Relaxed surfaces of BaSrZrO4 (P-421m)

Miller indices refer to the conventional cell with roughly a = 5.9 Å, c = 13.0 Å. A slab's termination, or an adsorbate's site, needn't be the most stable one. Unless it was free, the lattice is the bulk crystal's, which may come from another functional.

A (001) slab (4 Ba, 16 O, 4 Sr and 4 Zr atoms), relaxed in r2SCAN:
28
Lattice="5.9093 0 0 0 5.9093 0 0 0 26.2656" pbc="T T F"
O 1.248 1.706 7.946
O 4.661 4.203 7.946
Ba 4.494 1.54 8.006
Ba 1.415 4.37 8.006
O 2.955 0 9.697
O 0 0 10.018
Zr 1.472 1.482 10.008
O 2.955 2.955 10.018
Zr 4.437 4.427 10.008
O 0 2.955 10.327
Sr 4.321 1.367 11.857
Sr 1.588 4.542 11.857
O 1.763 1.191 12.072
O 4.146 4.718 12.072
O 4.718 1.763 14.193
O 1.191 4.146 14.193
Sr 1.367 1.588 14.409
Sr 4.542 4.321 14.409
O 2.955 0 15.939
O 0 0 16.248
O 2.955 2.955 16.248
Zr 4.427 1.472 16.258
Zr 1.482 4.437 16.258
O 0 2.955 16.568
O 4.203 1.248 18.319
Ba 1.54 1.415 18.259
Ba 4.37 4.494 18.259
O 1.706 4.661 18.319
